Relaxed structures: β-Al0.75In0.5Ga0.75O3/β-Ga2O3 on β-Al0.5Ga1.5O3(001)

Each layer is strained to the substrate's lattice, and an alloy is one ordered cell. In a superlattice, the layers' middles were held while the interfaces relaxed.

A superlattice of the two layers (Al8Ga27In5O60), relaxed in r2SCAN:
100
Lattice="12.142 0 0 0 3.007 0 5.4153 0 28.736" pbc="T T T"
O 8.04 1.504 0.521
O 1.729 0 0.671
Ga 4.585 1.504 1.073
Al 10.803 0 1.245
O 11.706 1.504 1.44
O 5.538 0 1.504
Al 1.372 1.504 1.783
In 7.63 0 1.892
O 3.236 1.504 2.333
O 9.661 0 2.647
O 1.189 0 3.125
O 7.609 1.504 3.464
In 3.234 0 3.865
Al 9.435 1.504 4.094
O 11.234 1.504 4.346
O 5.271 0 4.386
Ga 12.216 0 4.645
Ga 6.26 1.504 4.715
O 9.143 0 5.235
O 2.686 1.504 5.209
O 6.819 1.504 6.417
O 12.54 0 6.466
Ga 3.265 1.504 6.913
Al 9.482 0 7.012
O 10.377 1.504 7.248
O 4.26 0 7.259
Al 12.185 1.504 7.572
In 6.329 0 7.763
O 1.924 1.504 8.16
O 8.367 0 8.468
O 12.017 0 8.934
O 6.309 1.504 9.301
In 1.908 0 9.685
Al 8.146 1.504 9.911
O 3.969 0 10.168
O 9.933 1.504 10.175
Ga 10.925 0 10.475
Ga 4.944 1.504 10.516
O 13.451 1.504 11.019
O 7.853 0 11.052
O 5.504 1.504 12.211
O 11.268 0 12.317
Al 8.201 0 12.806
Ga 13.988 1.504 12.754
O 2.869 0 12.98
O 9.102 1.504 13.106
Al 10.93 1.504 13.437
In 4.911 0 13.509
O 12.759 1.504 14.129
O 7.002 0 14.182
O 10.801 0 14.806
O 4.807 1.504 15.027
Ga 12.671 0 15.527
Ga 6.768 1.504 15.592
O 14.592 0 15.857
O 8.626 1.504 15.985
Ga 9.613 0 16.24
Ga 3.425 1.504 16.261
O 6.363 0 16.75
O 12.351 1.504 16.727
O 10.078 0 18.016
O 3.947 1.504 18.004
Ga 6.782 0 18.527
Ga 12.832 1.504 18.514
O 13.848 0 18.825
O 7.777 1.504 18.825
Ga 15.741 0 19.174
Ga 9.67 1.504 19.174
O 5.48 0 19.868
O 11.551 1.504 19.868
O 9.5 0 20.573
O 15.571 1.504 20.573
Ga 11.381 0 21.267
Ga 5.31 1.504 21.267
O 13.275 0 21.617
O 7.204 1.504 21.617
Ga 8.205 0 21.912
Ga 14.276 1.504 21.912
O 4.929 0 22.433
O 11 1.504 22.433
O 8.668 0 23.686
O 14.739 1.504 23.686
Ga 5.392 0 24.206
Ga 11.463 1.504 24.206
O 12.47 0 24.525
O 6.393 1.504 24.469
Ga 8.264 1.504 24.843
Ga 14.391 0 24.863
O 10.157 1.504 25.527
O 16.244 0 25.568
O 8.097 0 26.237
O 14.209 1.504 26.273
Ga 9.966 0 26.895
Ga 16.077 1.504 27.038
O 11.843 0 27.309
O 5.84 1.504 27.252
Ga 12.865 1.504 27.542
Ga 6.81 0 27.607
O 9.558 1.504 28.057
O 15.79 0 28.234
